Relaxed point defects in Sn4ZrInGaO13 (C2/m)

Each is one defect in a periodic cell, named by the atoms that it adds and removes. Nearby atoms may have rearranged, and its site needn't be the most stable one. Unless it was free, the lattice is the bulk crystal's, which may come from another functional.

Sn in place of one O atom (Ga6In6O77Sn25Zr6, charge +3, atomic moments summing to 0.8 μB), loosely relaxed in r2SCAN:
120
Lattice="0 9.6237 0 -12.798 4.8119 0.1329 3.6899 4.8119 12.2977" pbc="T T T"
Sn -0.123 9.623 0.045
Ga -7.101 4.77 0.108
Sn -12.773 8.021 0.154
Sn -12.774 11.226 0.155
O -8.733 6.339 0.471
O -8.804 9.625 0.54
O -8.717 12.915 0.47
O -1.861 3.189 0.978
O -1.862 6.433 0.979
O -1.931 9.624 0.99
O -12.08 9.623 1.234
O -12.024 6.356 1.281
O -12.029 12.889 1.28
Sn -9.899 4.82 1.423
Ga -8.552 7.996 1.426
Ga -8.549 11.253 1.428
Sn -3.028 4.811 1.543
Sn -3.093 8.008 1.562
Sn -3.094 11.239 1.563
O -4.31 3.221 2.009
O -6.755 4.805 1.993
O -4.31 6.402 2.008
O -6.811 7.998 2.046
O -4.327 9.623 2.024
O -6.808 11.248 2.046
O -9.842 7.944 2.785
O -9.84 11.304 2.784
Sn -6.005 6.404 3.166
In -11.337 9.624 3.183
Sn -6.019 9.621 3.163
Sn -6.003 12.84 3.173
In -11.576 6.492 3.386
O -2.293 8.021 3.437
O -2.293 11.227 3.438
In -11.573 12.756 3.382
O -2.336 4.812 3.451
O 0.151 9.623 3.637
O 0.144 3.319 3.652
O 0.146 6.306 3.651
O -7.813 6.369 4.147
O -7.795 9.623 4.162
O -7.811 12.874 4.151
O -5.388 4.812 4.311
O -5.376 8.012 4.285
O -5.374 11.231 4.286
Zr -1.637 3.223 4.62
Zr -1.637 6.402 4.618
Zr -1.657 9.624 4.625
Sn -8.979 8.007 4.772
Sn -8.979 11.238 4.774
Sn -8.903 14.434 4.942
O -10.231 6.35 5.018
O -10.223 9.623 5.039
O -10.231 12.896 5.017
O -3.428 6.425 5.723
O -3.421 9.623 5.742
O -3.429 12.823 5.723
O -1.03 4.813 5.825
O -0.943 8.017 5.765
O -0.943 11.23 5.765
Sn -4.631 8.015 6.241
Sn -4.631 11.232 6.242
Sn -4.609 14.436 6.259
O -8.216 7.972 6.652
O -8.216 11.276 6.653
O -5.8 6.413 6.794
O -5.81 9.623 6.755
O -5.8 12.835 6.792
O -8.184 14.434 6.764
O 1.133 6.404 7.357
O 1.157 9.625 7.361
O 1.132 12.846 7.357
Sn -0.134 4.813 7.636
Sn -0.092 8.018 7.605
Sn -0.093 11.232 7.605
Zr -7.672 9.624 7.794
Zr -7.582 12.824 7.956
Zr -7.584 16.047 7.953
O -3.823 8.016 8.19
O -1.305 9.623 8.197
O -3.826 11.234 8.19
O -3.784 14.437 8.178
O -1.319 6.441 8.26
O -1.321 12.811 8.253
O -9.363 9.626 8.851
O -9.346 12.819 8.881
O -9.345 16.054 8.881
O -6.876 8.089 9.038
O -6.873 11.158 9.04
O -6.86 14.437 9.093
Sn -3.049 9.626 9.166
Sn -3.076 6.411 9.264
In 2.218 6.413 9.259
In 2.241 9.625 9.265
Sn -3.075 12.839 9.263
In 2.218 12.837 9.258
O 0.707 8.024 9.635
O 0.707 11.226 9.635
O 0.696 4.812 9.658
O -2.308 8.055 10.424
O -2.301 11.198 10.411
O -4.772 12.842 10.436
O -2.3 14.437 10.397
O -4.773 16.033 10.437
O -4.683 9.623 10.528
Sn -6.013 7.986 10.831
Sn -6.008 11.262 10.833
Ga -0.523 8.014 11.024
Ga -0.525 11.234 11.023
Sn -6.023 14.436 10.953
Ga -0.558 14.436 11.047
O 3.072 6.412 11.219
O 3.054 9.624 11.216
O 3.071 12.834 11.218
O -7.167 12.804 11.535
O -7.166 16.068 11.538
O -7.061 9.622 11.72
O -0.282 9.625 11.949
O -0.285 6.42 11.951
O -0.286 12.828 11.952

Sn in place of one O atom (Ga6In6O77Sn25Zr6, charge +5, atomic moments summing to 0.7 μB), loosely relaxed in r2SCAN:
120
Lattice="0 9.6237 0 -12.798 4.8119 0.1329 3.6899 4.8119 12.2977" pbc="T T T"
Sn -12.76 14.436 0.211
O -8.808 6.407 0.53
O -8.808 12.838 0.531
O -8.891 9.622 0.552
O -1.893 3.202 0.848
O -1.894 6.424 0.848
O -1.89 9.625 0.897
O -12.303 9.624 1.159
O -12.194 6.489 1.329
O -12.194 12.759 1.329
Sn -3.006 4.813 1.445
Ga -8.478 8.007 1.366
Ga -8.478 11.238 1.366
Ga -8.514 4.811 1.45
Sn -3.019 8.015 1.484
Sn -3.019 11.234 1.484
O -4.208 3.217 2.03
O -6.728 4.812 1.997
O -4.208 6.408 2.03
O -4.231 9.625 2.036
O -6.771 8.035 2.077
O -6.771 11.212 2.077
O -9.718 8.053 2.844
In -11.173 9.624 2.77
O -9.717 11.194 2.844
O -9.783 14.436 2.849
Sn -5.913 6.391 3.122
Sn -5.913 12.856 3.122
In -11.322 6.441 3.249
Sn -5.937 9.624 3.157
In -11.321 12.807 3.248
O -2.086 4.813 3.332
O -2.116 7.986 3.341
O -2.116 11.263 3.342
O 0.318 9.624 3.68
O 0.578 3.451 4.007
O 0.578 6.174 4.006
O -5.229 4.812 4.247
O -7.667 6.31 4.15
O -7.835 9.623 4.212
O -7.667 12.937 4.15
O -5.347 8.016 4.281
O -5.347 11.232 4.281
Zr -1.633 3.195 4.547
Zr -1.634 6.431 4.547
Zr -1.505 9.624 4.542
Sn -8.715 7.882 4.744
Sn -8.715 11.365 4.744
Sn -8.958 14.435 4.838
O -10.141 6.477 5.095
O -10.141 12.769 5.095
Sn 1.196 4.814 5.615
O -3.344 9.625 5.636
O -3.333 6.404 5.652
O -0.905 7.989 5.706
O -0.905 11.259 5.706
O -3.333 12.846 5.654
O -0.885 4.813 5.872
Sn -4.559 8.034 6.223
Sn -4.559 11.215 6.224
Sn -4.593 14.437 6.225
O -8.146 8.036 6.636
O -8.147 11.212 6.636
O -5.738 6.428 6.746
O -5.762 9.625 6.724
O -5.738 12.821 6.745
O -8.138 14.436 6.666
O 0.985 3.414 7.245
O 0.985 6.212 7.245
O 1.1 9.625 7.286
Sn -0.167 8.039 7.575
Sn -0.167 11.21 7.575
Zr -7.534 9.624 7.904
Zr -7.569 12.832 7.896
Zr -7.569 16.039 7.896
Sn -0.506 4.813 7.982
O -3.757 14.436 8.145
O -1.453 6.539 8.2
O -3.836 8.035 8.167
O -1.37 9.624 8.188
O -3.836 11.214 8.167
O -1.453 12.71 8.2
O -9.425 9.624 8.646
O -9.399 12.798 8.722
O -9.399 16.075 8.721
O -6.884 14.436 9.045
O -6.892 8.02 9.062
In 2.238 9.625 9.143
O -6.892 11.227 9.061
In 2.245 6.391 9.224
In 2.244 12.858 9.224
Sn -3.19 6.447 9.29
Sn -3.122 9.625 9.27
Sn -3.19 12.802 9.29
O 0.678 7.95 9.53
O 0.677 11.3 9.53
O 0.651 4.813 9.687
O -2.219 14.437 10.245
O -2.329 8.025 10.38
O -4.828 9.623 10.427
O -2.329 11.224 10.38
O -4.826 12.846 10.48
O -4.826 16.025 10.48
Sn -6.057 8.03 10.939
Sn -6.057 11.216 10.938
Sn -6.092 14.435 10.923
Ga -0.566 8.02 10.968
Ga -0.566 11.234 10.968
O 3.026 9.624 11.079
Ga -0.577 14.438 11.133
O 3.072 6.354 11.158
O 3.072 12.894 11.158
O -7.22 12.823 11.524
O -7.22 16.046 11.525
O -7.197 9.623 11.584
O -0.329 6.444 11.946
O -0.258 9.626 11.857
O -0.33 12.809 11.946
Sn 3.649 7.997 12.187
Sn 3.648 11.25 12.187

Sn in place of one Ga atom (Ga5In6O78Sn25Zr6, charge +1), loosely relaxed in r2SCAN:
120
Lattice="0 9.6237 0 -12.798 4.8119 0.1329 3.6899 4.8119 12.2977" pbc="T T T"
Sn -12.778 4.812 0.14
O -8.748 6.536 0.405
O -8.747 12.711 0.404
O -8.782 9.624 0.454
O -1.885 3.206 0.922
O -1.885 6.419 0.922
O -1.88 9.624 0.928
O -12.117 6.422 1.239
O -12.111 9.623 1.217
O -12.117 12.825 1.238
Sn -8.554 4.812 1.313
Ga -8.524 8.082 1.428
Ga -8.522 11.165 1.427
Sn -3.04 4.813 1.522
Sn -3.041 8.022 1.524
Sn -3.041 11.226 1.525
O -4.286 3.206 2.014
O -6.699 4.811 1.993
O -4.287 6.419 2.014
O -6.775 8.02 2.04
O -4.288 9.624 2.013
O -6.773 11.227 2.04
O -9.81 8.009 2.768
O -9.809 11.238 2.766
O -9.867 14.435 2.781
In -11.408 6.433 3.219
Sn -5.959 6.434 3.188
In -11.361 9.623 3.18
Sn -5.976 9.623 3.169
In -11.408 12.813 3.218
Sn -5.957 12.813 3.189
O -2.26 4.812 3.403
O -2.251 8.02 3.403
O -2.251 11.227 3.403
O 0.222 3.23 3.622
O 0.222 6.392 3.622
O 0.222 9.623 3.622
O -7.788 6.39 4.101
O -7.774 9.623 4.138
O -7.787 12.856 4.101
O -5.336 4.812 4.277
O -5.327 8.029 4.29
O -5.326 11.217 4.29
Zr -1.553 3.21 4.569
Zr -1.553 6.413 4.569
Zr -1.556 9.624 4.572
Sn -8.975 8.015 4.763
Sn -8.975 11.232 4.763
Sn -8.98 14.435 4.817
O -10.224 6.412 5.043
O -10.215 9.623 5.036
O -10.224 12.834 5.043
O -3.373 6.417 5.682
O -3.364 9.623 5.695
O -3.373 12.829 5.682
O -0.957 4.812 5.774
O -0.943 8.018 5.766
O -0.943 11.229 5.766
Sn -4.551 8.02 6.238
Sn -4.551 11.225 6.238
Sn -4.551 14.434 6.232
O -8.162 7.997 6.608
O -8.162 11.25 6.608
O -8.157 14.435 6.642
O -5.752 9.623 6.743
O -5.747 6.414 6.753
O -5.747 12.831 6.753
O 1.123 6.416 7.352
O 1.125 9.624 7.351
O 1.123 12.832 7.352
Sn -0.126 4.812 7.619
Sn -0.124 8.019 7.618
Sn -0.124 11.229 7.618
Zr -7.612 9.624 7.792
Zr -7.578 12.833 7.858
Zr -7.579 16.037 7.858
O -1.33 6.419 8.23
O -3.783 8.026 8.18
O -1.329 9.624 8.23
O -3.783 11.222 8.18
O -1.33 12.829 8.23
O -3.761 14.436 8.158
O -9.356 9.624 8.772
O -9.346 12.829 8.795
O -9.346 16.044 8.795
O -6.88 8.05 8.985
O -6.879 11.198 8.985
O -6.866 14.436 9.004
In 2.242 6.414 9.227
In 2.245 9.625 9.224
In 2.241 12.835 9.228
Sn -3.079 6.415 9.259
Sn -3.076 9.624 9.268
Sn -3.08 12.834 9.259
O 0.702 4.812 9.632
O 0.706 8.02 9.631
O 0.706 11.229 9.631
O -2.292 8.019 10.395
O -2.293 11.229 10.394
O -4.808 12.84 10.366
O -2.295 14.436 10.39
O -4.808 16.031 10.365
O -4.775 9.624 10.457
Sn -6.054 8 10.815
Sn -6.054 11.248 10.816
Sn -6.044 14.435 10.869
Ga -0.537 8.019 11.023
Ga -0.538 11.23 11.023
Ga -0.544 14.437 11.023
O 3.082 6.403 11.165
O 3.042 9.624 11.174
O 3.082 12.844 11.166
O -7.199 12.831 11.463
O -7.199 16.04 11.463
O -7.093 9.624 11.602
O -0.283 6.416 11.938
O -0.29 9.625 11.94
O -0.283 12.834 11.938
Sn -9.096 12.831 12.413
Sn -9.095 16.039 12.413

Sn in place of one Ga atom (Ga5In6O78Sn25Zr6, charge -1), loosely relaxed in r2SCAN:
120
Lattice="0 9.6237 0 -12.798 4.8119 0.1329 3.6899 4.8119 12.2977" pbc="T T T"
Sn -12.787 4.812 0.137
O -8.796 6.549 0.396
O -8.795 12.695 0.397
O -8.803 9.623 0.458
O -1.881 3.209 0.949
O -1.882 6.416 0.949
O -1.876 9.624 0.953
O -12.118 6.423 1.241
O -12.114 9.625 1.228
O -12.119 12.826 1.242
Sn -8.527 4.81 1.331
Ga -8.535 8.074 1.428
Ga -8.533 11.17 1.429
Sn -3.048 4.812 1.544
Sn -3.041 8.022 1.543
Sn -3.041 11.226 1.543
O -4.277 3.198 2.042
O -6.648 4.81 2.021
O -4.277 6.425 2.042
O -4.286 9.623 2.034
O -6.784 8.021 2.058
O -6.783 11.223 2.058
O -9.818 8.015 2.786
O -9.817 11.23 2.786
O -9.881 14.435 2.818
In -11.405 6.429 3.218
Sn -5.966 6.431 3.21
In -11.365 9.623 3.189
Sn -5.991 9.622 3.179
In -11.405 12.818 3.219
Sn -5.965 12.815 3.21
O -2.258 4.812 3.433
O -2.248 8.021 3.432
O -2.248 11.227 3.433
O 0.217 3.226 3.636
O 0.217 6.397 3.635
O 0.213 9.623 3.641
O -7.794 6.392 4.142
O -7.795 12.853 4.141
O -7.779 9.622 4.177
O -5.331 4.812 4.321
O -5.331 8.032 4.314
O -5.331 11.215 4.315
Zr -1.553 3.211 4.583
Zr -1.553 6.416 4.583
Zr -1.556 9.625 4.588
Sn -8.99 8.015 4.777
Sn -8.989 11.229 4.777
Sn -9.006 14.435 4.824
O -10.246 6.421 5.07
O -10.234 9.623 5.058
O -10.246 12.825 5.069
O -3.367 6.421 5.698
O -3.363 9.624 5.709
O -3.367 12.827 5.697
O -0.951 4.813 5.791
O -0.939 8.019 5.787
O -0.94 11.231 5.787
Sn -4.553 8.021 6.247
Sn -4.553 11.226 6.248
Sn -4.55 14.436 6.245
O -8.176 8.003 6.623
O -8.175 11.245 6.623
O -8.174 14.435 6.649
O -5.748 6.418 6.77
O -5.751 9.624 6.763
O -5.748 12.831 6.77
O 1.122 6.417 7.365
O 1.123 9.626 7.364
O 1.122 12.834 7.366
Sn -0.129 4.814 7.635
Sn -0.126 8.022 7.635
Sn -0.127 11.23 7.636
Zr -7.611 9.624 7.805
Zr -7.584 12.834 7.858
Zr -7.584 16.037 7.858
O -1.333 6.42 8.241
O -3.773 8.024 8.174
O -1.334 9.625 8.243
O -3.773 11.223 8.174
O -1.333 12.831 8.241
O -3.749 14.436 8.154
O -9.362 9.626 8.782
O -9.356 12.832 8.795
O -9.357 16.045 8.794
O -6.886 8.043 8.974
O -6.885 11.207 8.974
O -6.876 14.437 8.992
In 2.239 6.417 9.24
In 2.242 9.626 9.238
In 2.239 12.835 9.24
Sn -3.088 6.415 9.271
Sn -3.088 9.624 9.282
Sn -3.089 12.834 9.271
O 0.695 4.813 9.64
O 0.697 8.021 9.641
O 0.697 11.229 9.641
O -2.3 8.018 10.405
O -4.795 9.624 10.437
O -2.3 11.233 10.406
O -4.824 12.846 10.352
O -2.3 14.438 10.401
O -4.825 16.027 10.35
Sn -6.074 8.002 10.825
Sn -6.074 11.246 10.825
Sn -6.061 14.436 10.873
Ga -0.546 8.019 11.038
Ga -0.547 11.23 11.038
Ga -0.549 14.436 11.036
O 3.033 6.409 11.182
O 3.006 9.624 11.188
O 3.033 12.839 11.183
O -7.242 12.839 11.433
O -7.242 16.034 11.433
O -7.172 9.624 11.526
O -0.289 6.415 11.948
O -0.289 12.834 11.949
O -0.299 9.625 11.952
Sn -9.107 12.833 12.422
Sn -9.107 16.039 12.422

Sn in place of one In atom (Ga6In5O78Sn25Zr6, charge +1), loosely relaxed in r2SCAN:
120
Lattice="0 9.6237 0 -12.798 4.8119 0.1329 3.6899 4.8119 12.2977" pbc="T T T"
Sn -12.789 8.009 0.136
Sn -12.789 11.239 0.135
O -8.818 6.417 0.503
O -8.804 9.624 0.478
O -8.818 12.829 0.502
O -1.888 3.213 0.941
O -1.888 6.412 0.941
O -1.9 9.625 0.933
O -12.142 6.415 1.255
O -12.093 9.624 1.294
O -12.142 12.832 1.254
Ga -8.552 4.811 1.408
Ga -8.559 8.027 1.391
Ga -8.559 11.221 1.391
Sn -3.061 4.813 1.531
Sn -3.057 8.02 1.529
Sn -3.057 11.229 1.53
O -4.301 3.207 2.019
O -6.802 4.811 2.04
O -4.301 6.419 2.019
O -4.298 9.624 2.031
O -6.822 8.026 2.054
O -6.822 11.222 2.054
O -9.852 8.08 2.774
O -9.852 11.167 2.774
O -9.809 14.435 2.794
In -11.363 6.406 3.2
Sn -6.008 6.416 3.162
Sn -11.326 9.623 3.187
Sn -6.012 9.624 3.171
In -11.363 12.841 3.2
Sn -6.008 12.831 3.162
O -2.24 4.812 3.404
O -2.219 8.008 3.396
O -2.218 11.24 3.396
O 0.287 3.283 3.607
O 0.287 6.341 3.606
O 0.236 9.623 3.629
O -7.788 6.42 4.166
O -7.79 9.624 4.203
O -7.787 12.827 4.167
O -5.342 4.812 4.271
O -5.341 8.019 4.271
O -5.34 11.228 4.271
Zr -1.558 3.211 4.579
Zr -1.559 6.412 4.579
Zr -1.545 9.624 4.568
Sn -8.967 8.013 4.811
Sn -8.967 11.235 4.812
Sn -8.982 14.435 4.798
O -10.271 9.624 4.996
O -10.234 6.426 5.052
O -10.234 12.82 5.052
O -3.364 6.415 5.667
O -3.365 9.624 5.67
O -3.363 12.834 5.667
O -0.934 4.813 5.765
O -0.916 8.009 5.75
O -0.916 11.239 5.751
Sn -4.563 8.022 6.217
Sn -4.563 11.226 6.217
Sn -4.565 14.436 6.216
O -8.174 14.436 6.649
O -5.752 6.418 6.743
O -8.189 8.027 6.664
O -5.754 9.624 6.747
O -8.188 11.22 6.665
O -5.752 12.83 6.743
O 1.122 6.414 7.363
O 1.125 9.625 7.366
O 1.122 12.836 7.363
Sn -0.133 4.813 7.633
Sn -0.125 8.022 7.625
Sn -0.125 11.228 7.625
Zr -7.57 9.623 7.889
Zr -7.581 12.832 7.871
Zr -7.581 16.039 7.871
O -1.342 6.42 8.218
O -3.782 8.02 8.156
O -1.345 9.625 8.207
O -3.782 11.228 8.156
O -1.343 12.829 8.218
O -3.781 14.436 8.155
O -9.344 9.625 8.82
O -9.346 12.839 8.824
O -9.346 16.036 8.823
O -6.858 8.013 9.026
O -6.858 11.234 9.026
O -6.861 14.436 9.019
In 2.242 6.417 9.236
In 2.242 12.834 9.235
Sn -3.097 6.417 9.256
Sn -3.096 9.625 9.255
In 2.241 9.626 9.253
Sn -3.097 12.832 9.256
O 0.694 4.813 9.639
O 0.698 8.023 9.64
O 0.698 11.226 9.64
O -2.299 8.022 10.377
O -4.798 9.624 10.419
O -2.299 11.227 10.377
O -4.799 12.83 10.414
O -2.299 14.436 10.376
O -4.799 16.041 10.415
Sn -6.042 8.02 10.898
Sn -6.042 11.228 10.898
Sn -6.042 14.436 10.886
Ga -0.555 8.021 11.026
Ga -0.555 11.229 11.026
Ga -0.554 14.437 11.028
O 3.037 6.416 11.19
O 3.068 9.624 11.216
O 3.036 12.833 11.189
O -7.202 9.624 11.5
O -7.198 12.834 11.511
O -7.198 16.037 11.511
O -0.302 6.418 11.944
O -0.298 9.625 11.942
O -0.302 12.832 11.944
Sn -9.108 9.624 12.427

In in place of one O atom (Ga6In7O77Sn24Zr6, charge +1), loosely relaxed in r2SCAN:
120
Lattice="0 9.6237 0 -12.798 4.8119 0.1329 3.6899 4.8119 12.2977" pbc="T T T"
Sn 0.002 3.21 0.01
Sn 0.001 6.415 0.01
Sn -0.052 9.624 0.036
Ga -6.819 4.796 0.179
O -8.741 6.434 0.455
O -8.805 9.625 0.517
O -8.73 12.82 0.454
O -1.896 3.195 0.961
O -1.896 6.428 0.961
O -1.928 9.623 0.961
O -12.136 6.411 1.281
O -12.133 9.624 1.251
O -12.136 12.838 1.281
Ga -8.556 8.014 1.422
Ga -8.554 11.236 1.421
Sn -3.05 4.812 1.541
In -9.596 4.815 1.6
Sn -3.092 8.014 1.551
Sn -3.091 11.232 1.551
O -4.328 3.219 2.021
O -4.33 6.403 2.018
O -4.332 9.623 2.03
O -6.821 8.011 2.09
O -6.82 11.234 2.09
O -6.843 4.809 2.184
O -9.825 7.99 2.812
O -9.824 11.261 2.81
Sn -6.022 6.407 3.219
In -11.358 9.625 3.196
Sn -6.027 9.622 3.191
Sn -6.021 12.837 3.221
In -11.497 6.459 3.307
In -11.498 12.791 3.305
O -2.302 4.813 3.43
O -2.294 8.018 3.426
O -2.293 11.23 3.426
O 0.165 9.625 3.644
O 0.182 3.263 3.657
O 0.181 6.363 3.657
O -7.805 6.405 4.242
O -7.789 9.623 4.221
O -7.804 12.842 4.243
O -5.349 4.811 4.336
O -5.359 8.019 4.302
O -5.358 11.225 4.302
Zr -1.606 3.215 4.597
Zr -1.606 6.41 4.598
Zr -1.628 9.624 4.601
Sn -8.998 8.021 4.819
Sn -8.997 11.227 4.819
Sn -8.948 14.435 4.929
O -10.253 12.871 5.049
O -10.253 6.376 5.05
O -10.25 9.624 5.071
O -3.407 6.422 5.712
O -3.411 9.623 5.715
O -3.408 12.825 5.711
O -0.994 4.812 5.788
O -0.959 8.021 5.766
O -0.96 11.228 5.766
Sn -4.607 8.017 6.243
Sn -4.607 11.229 6.243
Sn -4.592 14.436 6.254
O -8.211 7.995 6.683
O -8.209 11.251 6.683
O -5.784 6.415 6.794
O -5.793 9.623 6.768
O -5.784 12.831 6.794
O -8.192 14.434 6.752
O 1.128 6.414 7.352
O 1.128 9.623 7.358
O 1.128 12.833 7.352
Sn -0.125 4.811 7.613
Sn -0.123 8.015 7.607
Sn -0.123 11.231 7.606
Zr -7.63 9.622 7.853
Zr -7.582 12.824 7.944
Zr -7.583 16.046 7.942
O -1.332 6.412 8.211
O -3.8 8.016 8.161
O -1.331 9.624 8.204
O -3.8 11.231 8.161
O -1.332 12.834 8.214
O -3.784 14.435 8.159
O -9.371 9.623 8.832
O -9.359 12.827 8.859
O -9.359 16.043 8.858
O -6.896 8.055 9.066
O -6.896 11.19 9.066
O -6.87 14.435 9.072
Sn -3.089 6.406 9.239
In 2.226 6.412 9.25
Sn -3.089 9.624 9.21
Sn -3.09 12.841 9.24
In 2.225 12.834 9.249
In 2.231 9.623 9.251
O 0.691 4.811 9.638
O 0.701 8.013 9.623
O 0.7 11.233 9.623
O -2.271 7.994 10.325
O -2.274 11.252 10.327
O -4.799 9.624 10.391
O -4.797 12.843 10.395
O -2.298 14.436 10.374
O -4.797 16.029 10.394
Sn -6.025 8.004 10.891
Sn -6.026 11.245 10.891
Sn -6.034 14.436 10.932
Ga -0.534 8.014 11.014
Ga -0.536 11.235 11.013
Ga -0.559 14.436 11.027
O 3.047 6.407 11.205
O 3.027 9.624 11.206
O 3.048 12.841 11.204
O -7.198 12.827 11.517
O -7.196 16.046 11.52
O -7.103 9.624 11.705
O -0.298 6.416 11.944
O -0.21 9.625 11.911
O -0.299 12.832 11.944

In in place of one O atom (Ga6In7O77Sn24Zr6, charge +3), relaxed in r2SCAN:
120
Lattice="0 9.6237 0 -12.798 4.8119 0.1329 3.6899 4.8119 12.2977" pbc="T T T"
Sn -12.77 14.434 0.205
O -8.824 6.412 0.532
O -8.831 9.62 0.501
O -8.825 12.829 0.532
O -1.881 3.202 0.895
O -1.881 6.418 0.896
O -1.882 9.622 0.932
O -12.174 9.621 1.181
O -12.154 6.452 1.281
O -12.154 12.792 1.281
Ga -8.532 4.809 1.444
Ga -8.528 8.022 1.391
Ga -8.527 11.218 1.39
Sn -3.02 4.81 1.499
Sn -3.026 8.013 1.521
Sn -3.026 11.231 1.521
O -4.256 3.21 2.001
O -6.759 4.81 2.014
O -4.256 6.411 2.001
O -4.267 9.622 2.007
O -6.8 8.022 2.073
O -6.799 11.221 2.072
O -9.765 8.08 2.841
O -9.766 11.163 2.84
O -9.797 14.434 2.834
In -11.352 9.622 3.039
Sn -5.94 6.398 3.137
Sn -5.941 12.846 3.137
In -11.35 6.426 3.233
Sn -5.954 9.622 3.151
In -11.35 12.818 3.232
O -2.168 4.811 3.37
O -2.196 7.997 3.388
O -2.195 11.248 3.388
O 0.27 9.622 3.656
O 0.367 3.271 3.776
O 0.367 6.349 3.777
O -7.698 6.34 4.171
O -7.77 9.622 4.196
O -7.699 12.901 4.17
O -5.267 4.81 4.253
O -5.342 8.016 4.277
O -5.341 11.228 4.277
Zr -1.537 9.622 4.545
Zr -1.526 3.216 4.568
Zr -1.525 6.405 4.568
Sn -8.788 7.929 4.725
Sn -8.79 11.313 4.726
Sn -8.973 14.433 4.829
O -10.164 6.456 5.088
O -10.164 12.787 5.088
O -3.346 6.409 5.679
O -3.363 9.622 5.67
O -3.345 12.836 5.68
O -0.973 4.811 5.838
O -0.936 8.018 5.765
O -0.935 11.227 5.764
Sn -4.534 8.007 6.215
Sn -4.534 11.237 6.215
Sn -4.557 14.434 6.221
In -10.565 9.623 6.42
O -8.135 8.038 6.637
O -8.135 11.207 6.638
O -5.744 9.622 6.741
O -8.169 14.433 6.678
O -5.748 6.419 6.765
O -5.748 12.826 6.765
O 1.029 3.34 7.336
O 1.029 6.282 7.336
O 1.104 9.623 7.332
Sn -0.167 8.039 7.613
Sn -0.166 11.206 7.612
Sn -0.436 4.811 7.794
Zr -7.454 9.622 7.878
Zr -7.58 12.833 7.887
Zr -7.58 16.034 7.887
O -3.824 8.029 8.182
O -1.363 9.622 8.244
O -3.824 11.216 8.183
O -3.758 14.434 8.168
O -1.41 6.5 8.265
O -1.41 12.745 8.265
O -9.55 9.622 8.44
O -9.401 12.783 8.752
O -9.401 16.085 8.752
O -6.901 14.434 9.046
O -6.918 8.034 9.069
O -6.918 11.209 9.07
In 2.247 9.623 9.184
Sn -3.169 6.434 9.304
In 2.195 6.407 9.291
Sn -3.124 9.622 9.286
Sn -3.169 12.811 9.304
In 2.196 12.838 9.291
O 0.673 7.991 9.588
O 0.672 11.255 9.587
O 0.63 4.811 9.657
O -2.334 8.023 10.412
O -4.835 9.621 10.43
O -2.334 11.222 10.412
O -4.844 12.831 10.448
O -2.304 14.434 10.362
O -4.844 16.036 10.449
Sn -6.063 8.025 10.943
Sn -6.063 11.218 10.942
Sn -6.087 14.433 10.92
Ga -0.573 8.019 11.013
Ga -0.573 11.225 11.013
O 3.03 9.622 11.128
Ga -0.594 14.434 11.096
O 3.073 6.365 11.168
O 3.073 12.879 11.168
O -7.213 9.621 11.546
O -7.226 12.823 11.505
O -7.226 16.044 11.505
O -0.292 6.427 11.944
O -0.267 9.622 11.906
O -0.293 12.817 11.944
Sn 3.674 8.009 12.248
Sn 3.674 11.235 12.248
